Relaxed structures from a DFT study of CH3CHOH adsorbed on Mo(110) precovered with 5.3 Br per nm²

They can include metastable forms and reference structures, such as a clean host or a free molecule. Learned potentials proposed many of the starting structures, and made any amorphous part.

A slab (Br6C2H5Mo64O), relaxed in rev-vdW-DF2 with the first 32 atoms held:
78
Lattice="10.9074 0 0 -3.6358 10.2836 0 0 0 25" pbc="T T F"
Mo 0 0 6
Mo 2.727 0 6
Mo 5.454 0 6
Mo 8.181 0 6
Mo -0.909 2.571 6
Mo 1.818 2.571 6
Mo 4.545 2.571 6
Mo 7.272 2.571 6
Mo -1.818 5.142 6
Mo 0.909 5.142 6
Mo 3.636 5.142 6
Mo 6.363 5.142 6
Mo -2.727 7.713 6
Mo 0 7.713 6
Mo 2.727 7.713 6
Mo 5.454 7.713 6
Mo 0.909 1.285 8.226
Mo 3.636 1.285 8.226
Mo 6.363 1.285 8.226
Mo 9.089 1.285 8.226
Mo 0 3.856 8.226
Mo 2.727 3.856 8.226
Mo 5.454 3.856 8.226
Mo 8.181 3.856 8.226
Mo -0.909 6.427 8.226
Mo 1.818 6.427 8.226
Mo 4.545 6.427 8.226
Mo 7.272 6.427 8.226
Mo -1.818 8.998 8.226
Mo 0.909 8.998 8.226
Mo 3.636 8.998 8.226
Mo 6.363 8.998 8.226
Mo 1.835 2.554 10.447
Mo 4.528 2.568 10.44
Mo 7.258 2.587 10.436
Mo -0.014 7.729 10.45
Mo 5.473 7.701 10.419
Mo 5.457 0.006 10.453
Mo 8.179 0.001 10.477
Mo 9.993 2.576 10.487
Mo -1.818 5.143 10.506
Mo 0.908 5.145 10.473
Mo 3.635 5.139 10.451
Mo 6.385 5.136 10.481
Mo 2.713 7.727 10.475
Mo 8.183 7.702 10.464
Mo -0.911 10.278 10.475
Mo 7.265 10.277 10.454
Mo 3.654 1.29 12.557
Mo 6.324 1.269 12.633
Mo 9.001 1.369 12.579
Mo 0.087 3.818 12.554
Mo 5.521 3.84 12.578
Mo 4.494 6.42 12.606
Mo 1.758 6.474 12.587
Mo 3.708 8.941 12.566
Mo -1.852 9.009 12.571
Mo 0.893 1.269 12.728
Mo 2.755 3.877 12.712
Mo -0.892 6.423 12.71
Mo 7.16 6.475 12.651
Mo 0.91 8.991 12.732
Mo 6.396 8.991 12.653
Mo 8.125 3.834 12.838
H 5.6 4.294 14.485
C 6.755 4.339 14.6
Br 10.119 0.375 14.758
Br 2.537 2.057 14.784
Br -0.963 4.612 14.757
Br 3.021 5.761 14.794
O 7.009 5.797 14.821
Br -0.748 8.275 14.801
Br 2.584 9.894 14.756
H 6.266 6.215 15.309
H 6.635 2.539 15.769
C 6.934 3.587 15.914
H 7.973 3.605 16.267
H 6.293 4.02 16.704

A slab (Br6C2H5Mo64O), relaxed in rev-vdW-DF2 with the first 32 atoms held:
78
Lattice="10.9074 0 0 -3.6358 10.2836 0 0 0 25" pbc="T T F"
Mo 0 0 6
Mo 2.727 0 6
Mo 5.454 0 6
Mo 8.181 0 6
Mo -0.909 2.571 6
Mo 1.818 2.571 6
Mo 4.545 2.571 6
Mo 7.272 2.571 6
Mo -1.818 5.142 6
Mo 0.909 5.142 6
Mo 3.636 5.142 6
Mo 6.363 5.142 6
Mo -2.727 7.713 6
Mo 0 7.713 6
Mo 2.727 7.713 6
Mo 5.454 7.713 6
Mo 0.909 1.285 8.226
Mo 3.636 1.285 8.226
Mo 6.363 1.285 8.226
Mo 9.089 1.285 8.226
Mo 0 3.856 8.226
Mo 2.727 3.856 8.226
Mo 5.454 3.856 8.226
Mo 8.181 3.856 8.226
Mo -0.909 6.427 8.226
Mo 1.818 6.427 8.226
Mo 4.545 6.427 8.226
Mo 7.272 6.427 8.226
Mo -1.818 8.998 8.226
Mo 0.909 8.998 8.226
Mo 3.636 8.998 8.226
Mo 6.363 8.998 8.226
Mo -0.91 2.576 10.435
Mo 4.562 2.565 10.428
Mo 2.704 7.72 10.439
Mo 1.812 10.268 10.435
Mo 2.718 0.013 10.456
Mo 8.181 0.002 10.465
Mo 10.905 0.004 10.48
Mo 1.826 2.573 10.476
Mo 7.272 2.577 10.463
Mo 0.908 5.132 10.451
Mo 3.638 5.14 10.478
Mo 6.361 5.137 10.499
Mo -1.821 5.15 10.46
Mo -2.714 7.714 10.462
Mo -0.003 7.709 10.472
Mo 5.451 7.714 10.467
Mo 6.311 1.338 12.549
Mo 0.865 9.032 12.55
Mo 0.891 1.251 12.645
Mo 2.831 3.817 12.561
Mo 8.271 3.771 12.597
Mo -0.021 3.868 12.648
Mo -0.892 6.399 12.569
Mo 4.479 6.5 12.553
Mo 6.393 8.94 12.585
Mo 9.121 1.231 12.662
Mo 3.682 1.277 12.659
Mo 1.804 6.425 12.718
Mo 7.261 6.455 12.733
Mo -1.831 9.032 12.714
Mo 3.626 9.012 12.71
Mo 5.461 3.903 12.766
C 1.835 0.56 14.613
Br 6.984 2.691 14.738
O 3.218 1.158 14.793
Br 1.551 4.538 14.758
Br 5.498 5.78 14.803
Br -1.961 7.113 14.825
Br 1.925 8.227 14.773
H -1.55 9.765 14.786
Br 5.223 9.772 14.775
H 3.098 2.086 15.096
H 0.617 1.999 15.747
C 1.007 0.974 15.826
H 0.152 0.298 15.937
H 1.621 0.896 16.742

A slab (Br6C2H5Mo64O), relaxed in rev-vdW-DF2 with the first 32 atoms held:
78
Lattice="10.9074 0 0 -3.6358 10.2836 0 0 0 25" pbc="T T F"
Mo 0 0 6
Mo 2.727 0 6
Mo 5.454 0 6
Mo 8.181 0 6
Mo -0.909 2.571 6
Mo 1.818 2.571 6
Mo 4.545 2.571 6
Mo 7.272 2.571 6
Mo -1.818 5.142 6
Mo 0.909 5.142 6
Mo 3.636 5.142 6
Mo 6.363 5.142 6
Mo -2.727 7.713 6
Mo 0 7.713 6
Mo 2.727 7.713 6
Mo 5.454 7.713 6
Mo 0.909 1.285 8.226
Mo 3.636 1.285 8.226
Mo 6.363 1.285 8.226
Mo 9.089 1.285 8.226
Mo 0 3.856 8.226
Mo 2.727 3.856 8.226
Mo 5.454 3.856 8.226
Mo 8.181 3.856 8.226
Mo -0.909 6.427 8.226
Mo 1.818 6.427 8.226
Mo 4.545 6.427 8.226
Mo 7.272 6.427 8.226
Mo -1.818 8.998 8.226
Mo 0.909 8.998 8.226
Mo 3.636 8.998 8.226
Mo 6.363 8.998 8.226
Mo 1.805 2.564 10.443
Mo 6.345 5.129 10.441
Mo 9.085 5.145 10.447
Mo -3.621 10.27 10.437
Mo 2.711 0.012 10.464
Mo 5.447 0.009 10.464
Mo -0.9 2.58 10.477
Mo 4.553 2.575 10.451
Mo 7.274 2.569 10.456
Mo 3.62 5.138 10.461
Mo 0.896 5.165 10.463
Mo -2.719 7.704 10.473
Mo -0.015 7.72 10.514
Mo 2.74 7.716 10.45
Mo 5.459 7.705 10.471
Mo 4.548 10.279 10.473
Mo 9.078 1.204 12.56
Mo 3.606 1.31 12.558
Mo 5.492 3.843 12.572
Mo -0.04 3.886 12.584
Mo 2.73 3.867 12.602
Mo 1.817 6.429 12.624
Mo 7.321 6.357 12.572
Mo 0.99 9.012 12.624
Mo 3.536 9.014 12.605
Mo 6.335 8.982 12.643
Mo 0.869 1.308 12.668
Mo 6.419 1.328 12.727
Mo 8.13 3.889 12.671
Mo 4.53 6.441 12.689
Mo -1.918 9.081 12.671
Mo -0.865 6.408 12.767
C 7.902 1.804 14.517
H 5.66 1.555 14.631
Br -0.271 10.079 14.731
O 8.197 3.237 14.792
Br 4.24 4.55 14.755
Br -2.555 7.35 14.756
Br 4.776 8.267 14.78
H 8.752 1.212 14.927
Br 0.533 2.657 14.944
Br 0.78 6.429 14.987
H 9.136 3.288 15.104
C 6.628 1.43 15.24
H 6.647 0.397 15.609
H 6.44 2.135 16.066

A slab (Br6C2H5Mo64O), relaxed in rev-vdW-DF2 with the first 32 atoms held:
78
Lattice="10.9074 0 0 -3.6358 10.2836 0 0 0 25" pbc="T T F"
Mo 0 0 6
Mo 2.727 0 6
Mo 5.454 0 6
Mo 8.181 0 6
Mo -0.909 2.571 6
Mo 1.818 2.571 6
Mo 4.545 2.571 6
Mo 7.272 2.571 6
Mo -1.818 5.142 6
Mo 0.909 5.142 6
Mo 3.636 5.142 6
Mo 6.363 5.142 6
Mo -2.727 7.713 6
Mo 0 7.713 6
Mo 2.727 7.713 6
Mo 5.454 7.713 6
Mo 0.909 1.285 8.226
Mo 3.636 1.285 8.226
Mo 6.363 1.285 8.226
Mo 9.089 1.285 8.226
Mo 0 3.856 8.226
Mo 2.727 3.856 8.226
Mo 5.454 3.856 8.226
Mo 8.181 3.856 8.226
Mo -0.909 6.427 8.226
Mo 1.818 6.427 8.226
Mo 4.545 6.427 8.226
Mo 7.272 6.427 8.226
Mo -1.818 8.998 8.226
Mo 0.909 8.998 8.226
Mo 3.636 8.998 8.226
Mo 6.363 8.998 8.226
Mo 1.839 2.553 10.399
Mo 4.531 2.555 10.449
Mo 7.266 2.571 10.439
Mo 3.631 5.128 10.446
Mo 5.457 0 10.465
Mo 8.19 0.001 10.482
Mo 9.982 2.578 10.483
Mo 0.902 5.15 10.474
Mo 6.387 5.127 10.473
Mo 9.09 5.131 10.479
Mo -2.716 7.712 10.467
Mo 0.006 7.716 10.479
Mo 2.719 7.729 10.455
Mo 5.465 7.704 10.478
Mo -3.625 10.282 10.46
Mo -0.891 10.275 10.482
Mo 0.111 3.786 12.512
Mo 0.957 1.239 12.633
Mo 6.407 1.229 12.632
Mo 3.526 1.384 12.627
Mo 8.964 1.351 12.624
Mo 5.496 3.9 12.572
Mo 1.811 6.444 12.618
Mo 7.264 6.428 12.636
Mo 4.537 6.451 12.573
Mo -1.867 8.989 12.608
Mo 3.584 9.018 12.622
Mo 2.798 3.853 12.655
Mo -0.922 6.405 12.698
Mo 0.988 8.93 12.711
Mo 6.438 8.973 12.711
Mo 8.129 3.825 12.825
H 5.615 4.34 14.485
C 6.775 4.357 14.595
Br -0.979 4.548 14.705
Br 4.889 0.699 14.764
Br 10.389 0.705 14.756
O 7.065 5.808 14.792
Br -0.738 8.137 14.784
Br 4.764 8.125 14.785
Br 2.552 5.227 14.887
H 6.333 6.257 15.273
H 6.787 2.562 15.796
C 6.96 3.639 15.926
H 7.974 3.781 16.323
H 6.242 4.012 16.68

A slab (Br6C2H5Mo64O), relaxed in rev-vdW-DF2 with the first 32 atoms held:
78
Lattice="10.9074 0 0 -3.6358 10.2836 0 0 0 25" pbc="T T F"
Mo 0 0 6
Mo 2.727 0 6
Mo 5.454 0 6
Mo 8.181 0 6
Mo -0.909 2.571 6
Mo 1.818 2.571 6
Mo 4.545 2.571 6
Mo 7.272 2.571 6
Mo -1.818 5.142 6
Mo 0.909 5.142 6
Mo 3.636 5.142 6
Mo 6.363 5.142 6
Mo -2.727 7.713 6
Mo 0 7.713 6
Mo 2.727 7.713 6
Mo 5.454 7.713 6
Mo 0.909 1.285 8.226
Mo 3.636 1.285 8.226
Mo 6.363 1.285 8.226
Mo 9.089 1.285 8.226
Mo 0 3.856 8.226
Mo 2.727 3.856 8.226
Mo 5.454 3.856 8.226
Mo 8.181 3.856 8.226
Mo -0.909 6.427 8.226
Mo 1.818 6.427 8.226
Mo 4.545 6.427 8.226
Mo 7.272 6.427 8.226
Mo -1.818 8.998 8.226
Mo 0.909 8.998 8.226
Mo 3.636 8.998 8.226
Mo 6.363 8.998 8.226
Mo 4.561 2.565 10.422
Mo 9.995 2.576 10.443
Mo -2.713 7.706 10.441
Mo 0.014 7.715 10.436
Mo 2.709 7.719 10.436
Mo 1.816 10.269 10.43
Mo 2.72 0.003 10.453
Mo 8.177 0.001 10.463
Mo 10.896 0.003 10.48
Mo 1.819 2.578 10.47
Mo 7.275 2.574 10.47
Mo -1.818 5.142 10.477
Mo 0.903 5.138 10.466
Mo 3.637 5.137 10.47
Mo 6.381 5.132 10.533
Mo 5.456 7.714 10.472
Mo 6.317 1.316 12.543
Mo 4.461 6.479 12.549
Mo 0.883 9.005 12.54
Mo 3.665 1.27 12.632
Mo 2.838 3.798 12.577
Mo -0.946 6.475 12.56
Mo 6.436 8.905 12.592
Mo -1.789 9.045 12.649
Mo 0.891 1.249 12.655
Mo 9.125 1.248 12.656
Mo 0.049 3.812 12.656
Mo 8.31 3.761 12.687
Mo 1.809 6.412 12.706
Mo 3.629 9.009 12.695
Mo 5.433 3.894 12.764
Mo 7.243 6.452 12.759
C 1.864 0.395 14.562
H -1.544 9.567 14.693
Br 5.217 9.796 14.741
O 3.256 0.963 14.77
Br 6.771 2.61 14.768
Br 1.607 4.536 14.775
Br 8.89 5.562 14.76
Br 5.421 5.807 14.825
Br 1.921 8.233 14.78
H 3.15 1.858 15.16
C 1.062 0.777 15.801
H 0.723 1.825 15.767
H 0.175 0.14 15.889
H 1.676 0.631 16.708

A slab (Br6Mo64), relaxed in rev-vdW-DF2 with the first 32 atoms held:
70
Lattice="10.9074 0 0 -3.6358 10.2836 0 0 0 25" pbc="T T F"
Mo 0 0 6
Mo 2.727 0 6
Mo 5.454 0 6
Mo 8.181 0 6
Mo -0.909 2.571 6
Mo 1.818 2.571 6
Mo 4.545 2.571 6
Mo 7.272 2.571 6
Mo -1.818 5.142 6
Mo 0.909 5.142 6
Mo 3.636 5.142 6
Mo 6.363 5.142 6
Mo -2.727 7.713 6
Mo 0 7.713 6
Mo 2.727 7.713 6
Mo 5.454 7.713 6
Mo 0.909 1.285 8.226
Mo 3.636 1.285 8.226
Mo 6.363 1.285 8.226
Mo 9.089 1.285 8.226
Mo 0 3.856 8.226
Mo 2.727 3.856 8.226
Mo 5.454 3.856 8.226
Mo 8.181 3.856 8.226
Mo -0.909 6.427 8.226
Mo 1.818 6.427 8.226
Mo 4.545 6.427 8.226
Mo 7.272 6.427 8.226
Mo -1.818 8.998 8.226
Mo 0.909 8.998 8.226
Mo 3.636 8.998 8.226
Mo 6.363 8.998 8.226
Mo 7.255 2.581 10.414
Mo 5.468 7.703 10.414
Mo 2.727 0 10.478
Mo 5.462 0.003 10.454
Mo 8.18 0 10.485
Mo -0.903 2.566 10.485
Mo 1.83 2.559 10.454
Mo 4.541 2.584 10.47
Mo -1.812 5.131 10.466
Mo 0.909 5.142 10.485
Mo 6.363 5.142 10.464
Mo 3.629 5.153 10.464
Mo -0.013 7.724 10.453
Mo 2.719 7.718 10.485
Mo 8.184 7.699 10.47
Mo 7.262 10.281 10.451
Mo 3.674 1.28 12.566
Mo 9.01 1.357 12.561
Mo 0.062 3.831 12.59
Mo 5.544 3.814 12.576
Mo 1.753 6.456 12.593
Mo 7.181 6.469 12.575
Mo 3.715 8.925 12.562
Mo -1.859 9.008 12.565
Mo 0.9 1.279 12.73
Mo 6.323 1.297 12.662
Mo 2.724 3.877 12.731
Mo 8.168 3.892 12.663
Mo -0.905 6.412 12.732
Mo 4.554 6.392 12.659
Mo 0.915 9.001 12.732
Mo 6.4 8.987 12.66
Br 10.124 0.378 14.746
Br 2.598 9.902 14.745
Br 2.537 2.054 14.777
Br -1.231 4.547 14.771
Br 3.045 5.736 14.77
Br -0.729 8.235 14.779
